Relaxed structures: Im-3m V(110) on P4/mmm TiAl(101)

11 cells of V(110) on 5 of TiAl(101), with [1-13] along [10-1]; the film is strained by +0.4% and −0.1% in the plane and −0.2% along its normal. The learned potential PET-MAD placed the film on the substrate, for up to three pairs of terminations. DFT then relaxed up to 6 Å on each side of the interface, with the rest of the substrate held and the rest of the film rigid, and the same atoms of each slab alone.

The interface (Al25Ti25V66), relaxed in r2SCAN+rVV10:
116
Lattice="0 4.9365 0 -14.031 0 0 0 0 35.84" pbc="T T F"
Al -12.63 1.052 6.98
Al -9.823 1.052 6.98
Al -7.017 1.052 6.98
Al -4.211 1.052 6.98
Al -1.405 1.052 6.98
Ti -11.226 3.506 7.101
Ti -8.42 3.506 7.101
Ti -5.614 3.506 7.101
Ti -2.808 3.506 7.101
Ti -0.002 3.506 7.101
Ti -11.226 0.156 9.381
Ti -8.42 0.156 9.381
Ti -5.614 0.156 9.381
Ti -2.807 0.156 9.381
Ti -0.001 0.156 9.381
Al -12.627 2.625 9.357
Al -9.821 2.625 9.357
Al -7.015 2.625 9.357
Al -4.208 2.625 9.357
Al -1.402 2.625 9.357
Ti -11.225 1.746 11.67
Ti -8.419 1.746 11.67
Ti -5.612 1.746 11.67
Ti -2.806 1.746 11.67
Ti 0 1.746 11.67
Al -12.628 4.214 11.67
Al -9.822 4.214 11.67
Al -7.016 4.214 11.67
Al -4.209 4.214 11.67
Al -1.403 4.214 11.67
Al -9.831 0.836 13.971
Al -7.025 0.837 13.967
Al -12.633 0.863 13.973
Al -4.214 0.88 13.964
Al -1.408 0.889 13.966
Ti -14.027 3.337 13.972
Ti -11.229 3.301 13.972
Ti -8.429 3.283 13.963
Ti -5.612 3.308 13.964
Ti -2.799 3.352 13.967
Al -7.037 2.38 16.244
Ti -0.048 0.04 16.286
Ti -2.807 0.078 16.308
Al -9.839 2.362 16.297
Al -12.663 2.469 16.345
Al -4.211 2.558 16.258
Al -1.434 2.576 16.328
Ti -8.474 4.824 16.277
Ti -11.28 4.888 16.277
Ti -5.627 4.923 16.285
V -6.981 0.385 18.457
V -9.607 0.757 18.522
V -0.509 1.478 18.537
V -3.058 1.876 18.519
V -5.645 2.478 18.522
V -8.233 3.031 18.517
V -10.787 3.413 18.533
V -4.305 4.529 18.508
V -12.082 1.087 18.565
V -13.248 3.813 18.592
V -1.688 4.144 18.585
V -2.465 0.608 20.621
V -5.025 1.1 20.589
V -7.576 1.612 20.563
V -10.107 2.056 20.6
V -12.653 2.445 20.648
V -1.181 2.839 20.625
V -3.727 3.292 20.589
V -6.281 3.812 20.582
V -8.828 4.295 20.599
V -11.369 4.703 20.64
V -13.938 0.184 20.65
V -6.905 0.206 22.683
V -9.445 0.65 22.687
V -12.011 1.099 22.71
V -0.548 1.555 22.708
V -3.112 1.998 22.696
V -5.646 2.452 22.701
V -8.175 2.904 22.688
V -10.731 3.339 22.703
V -13.294 3.791 22.716
V -1.838 4.246 22.701
V -4.391 4.696 22.691
V -13.931 0.203 24.777
V -2.451 0.651 24.777
V -5.002 1.1 24.777
V -7.553 1.549 24.777
V -10.104 1.998 24.777
V -12.655 2.447 24.777
V -1.176 2.895 24.777
V -3.727 3.344 24.777
V -6.278 3.793 24.777
V -8.829 4.242 24.777
V -11.38 4.691 24.777
V -6.913 0.199 26.909
V -9.464 0.647 26.909
V -12.015 1.096 26.909
V -0.535 1.545 26.909
V -3.086 1.994 26.909
V -5.637 2.442 26.909
V -8.188 2.891 26.909
V -10.739 3.34 26.909
V -13.29 3.789 26.909
V -1.811 4.238 26.909
V -4.362 4.686 26.909
V -13.925 0.197 28.87
V -2.446 0.645 28.87
V -4.997 1.094 28.87
V -7.548 1.543 28.87
V -10.099 1.992 28.87
V -12.65 2.441 28.87
V -1.17 2.889 28.87
V -3.721 3.338 28.87
V -6.272 3.787 28.87
V -8.823 4.236 28.87
V -11.374 4.684 28.87

The strained slab of Im-3m V(110) alone (V66), relaxed in r2SCAN+rVV10:
66
Lattice="0 4.9365 0 -14.031 0 0 0 0 24" pbc="T T F"
V -6.92 0.211 6.901
V -9.471 0.66 6.901
V -12.022 1.109 6.901
V -0.542 1.558 6.901
V -3.094 2.006 6.901
V -5.645 2.455 6.901
V -8.196 2.904 6.901
V -10.747 3.353 6.901
V -13.298 3.801 6.901
V -1.818 4.25 6.901
V -4.369 4.699 6.901
V -13.936 0.213 8.871
V -2.456 0.661 8.871
V -5.008 1.11 8.871
V -7.559 1.559 8.871
V -10.11 2.008 8.871
V -12.661 2.457 8.871
V -1.181 2.905 8.871
V -3.732 3.354 8.871
V -6.283 3.803 8.871
V -8.834 4.252 8.871
V -11.385 4.7 8.871
V -6.922 0.214 10.976
V -9.473 0.663 10.976
V -12.024 1.112 10.976
V -0.544 1.56 10.976
V -3.095 2.009 10.976
V -5.646 2.458 10.976
V -8.198 2.907 10.976
V -10.749 3.356 10.976
V -13.3 3.804 10.976
V -1.82 4.253 10.976
V -4.371 4.702 10.976
V -13.937 0.214 13.038
V -2.458 0.663 13.038
V -5.009 1.112 13.038
V -7.56 1.56 13.038
V -10.111 2.009 13.038
V -12.662 2.458 13.038
V -1.182 2.907 13.038
V -3.733 3.355 13.038
V -6.284 3.804 13.038
V -8.835 4.253 13.038
V -11.386 4.702 13.038
V -6.919 0.21 15.17
V -9.47 0.659 15.17
V -12.021 1.107 15.17
V -0.541 1.556 15.17
V -3.092 2.005 15.17
V -5.644 2.454 15.17
V -8.195 2.903 15.17
V -10.746 3.351 15.17
V -13.297 3.8 15.17
V -1.817 4.249 15.17
V -4.368 4.698 15.17
V -13.932 0.208 17.131
V -2.452 0.657 17.131
V -5.003 1.106 17.131
V -7.554 1.554 17.131
V -10.105 2.003 17.131
V -12.656 2.452 17.131
V -1.176 2.901 17.131
V -3.727 3.349 17.131
V -6.278 3.798 17.131
V -8.829 4.247 17.131
V -11.381 4.696 17.131
